Relaxed structures from a DFT study of S substituting for Si at the coincidence interface of tetragonal WSi2(110) with N-terminated TiN(111)

They can include metastable forms and reference structures, such as a clean host or a free molecule. Learned potentials proposed many of the starting structures, and made any amorphous part.

A slab (N36SSi51Ti27W26), relaxed in r2SCAN with the first 30 atoms held:
141
Lattice="9.0291 0 0 4.4596 7.8509 0 0 0 35.81" pbc="T T F"
Ti 9.008 3.496 12.332
Ti 1.488 0.871 12.423
Ti 7.527 0.857 12.367
Ti 6.018 3.502 12.382
Ti 4.458 6.132 12.35
Ti 7.488 6.1 12.364
Ti 10.525 6.139 12.375
Ti 4.536 0.872 12.461
Ti 3.003 3.52 12.505
N 0.054 0.028 13.44
N 6.02 0.035 13.446
N 10.409 2.684 13.41
N 3.004 5.223 13.431
N 7.472 7.735 13.411
N 4.603 2.68 13.467
N 8.992 5.24 13.517
N 7.53 2.649 13.585
N 6.009 5.255 13.58
Si 9.947 2.996 15.145
W 7.517 4.397 15.073
Si 7.518 1.8 15.235
Si 5.136 3.008 15.206
Si 5.261 5.669 15.233
Si 9.708 5.662 15.187
Si 7.502 7.181 15.15
W 0.703 0.423 15.442
W 5.338 0.416 15.47
W 2.986 4.462 15.484
Si 2.984 1.752 15.637
Si 12.005 7.001 15.594
N 0.004 0.006 6.504
N 3.014 0.007 6.503
N 6.023 0.007 6.507
N 1.492 2.623 6.503
N 4.501 2.624 6.509
N 7.509 2.622 6.502
N 2.978 5.24 6.507
N 5.985 5.24 6.502
N 8.997 5.241 6.5
Ti 6.003 1.746 7.249
Ti 9.016 1.747 7.241
Ti 4.48 4.364 7.25
Ti 7.491 4.364 7.228
Ti 10.502 4.364 7.243
Ti 5.968 6.983 7.241
Ti 8.979 6.983 7.241
Ti 11.988 6.981 7.25
Ti 2.996 1.747 7.25
N 1.523 0.889 8.785
N 4.513 0.888 8.792
N 7.529 0.887 8.778
N 2.999 3.492 8.793
N 6.003 3.5 8.792
N 9.022 3.5 8.787
N 4.487 6.113 8.779
N 7.495 6.121 8.787
N 10.5 6.115 8.782
Ti 0.012 0.014 9.908
Ti 3.028 0.015 9.899
Ti 6.038 0.016 9.918
Ti 1.509 2.629 9.9
Ti 4.508 2.627 9.925
Ti 7.519 2.622 9.881
Ti 2.988 5.246 9.92
Ti 5.99 5.25 9.88
Ti 9.018 5.254 9.875
N 6.025 1.76 11.137
N 9.027 1.759 11.118
N 4.503 4.373 11.137
N 7.501 4.371 11.123
N 10.514 4.375 11.126
N 5.984 6.986 11.118
N 8.995 6.986 11.127
N 3.016 1.759 11.155
N 12.002 6.991 11.154
Si 8.593 5.019 17.494
Si 6.386 1.121 17.64
W 8.629 2.422 17.621
Si 6.396 3.74 17.556
Si 10.871 3.749 17.635
Si 4.114 5.025 17.645
W 6.354 6.332 17.623
Si 8.615 7.627 17.631
Si 1.859 1.099 17.706
W 4.14 2.425 17.692
W 10.856 6.338 17.702
Si 13.129 7.659 17.679
W 0.749 0.455 19.929
W 5.264 0.459 19.928
Si 3.014 1.772 19.911
Si 7.529 1.778 19.883
Si 5.252 3.074 19.916
Si 9.746 3.071 19.895
W 2.983 4.375 19.924
W 7.5 4.382 19.903
Si 5.248 5.694 19.885
Si 9.745 5.689 19.907
Si 7.47 6.984 19.89
Si 11.971 6.984 19.914
Si 1.868 1.108 22.178
Si 6.387 1.104 22.169
W 4.122 2.427 22.179
W 8.633 2.428 22.19
Si 6.393 3.74 22.162
Si 10.891 3.729 22.18
Si 4.096 5.031 22.169
Si 8.617 5.034 22.169
W 6.361 6.337 22.181
W 10.873 6.334 22.198
Si 8.613 7.658 22.177
Si 13.12 7.655 22.186
W 5.269 0.445 24.422
W 0.748 0.457 24.433
Si 5.23 3.044 24.382
Si 5.224 5.708 24.429
Si 7.481 7.015 24.43
Si 7.516 1.744 24.469
Si 3.002 1.757 24.461
Si 9.748 3.067 24.456
W 2.966 4.384 24.472
W 7.484 4.376 24.502
Si 9.758 5.696 24.503
Si 11.979 7.011 24.482
W 4.216 2.443 26.633
S 6.394 3.755 26.621
W 6.306 6.36 26.615
W 8.63 2.442 26.68
Si 10.977 3.54 26.725
Si 4.065 5.152 26.681
Si 8.581 5.294 26.744
Si 8.614 7.768 26.73
Si 1.855 1.067 26.762
W 10.861 6.362 26.792
Si 13.142 7.745 26.765
Si 6.391 1.032 26.876
W 9.674 4.337 28.631
W 3.267 4.197 28.767
Si 5.427 5.382 28.804
Si 7.447 3.256 28.883
Si 5.213 2.75 29.155
Si 11.029 6.29 29.334
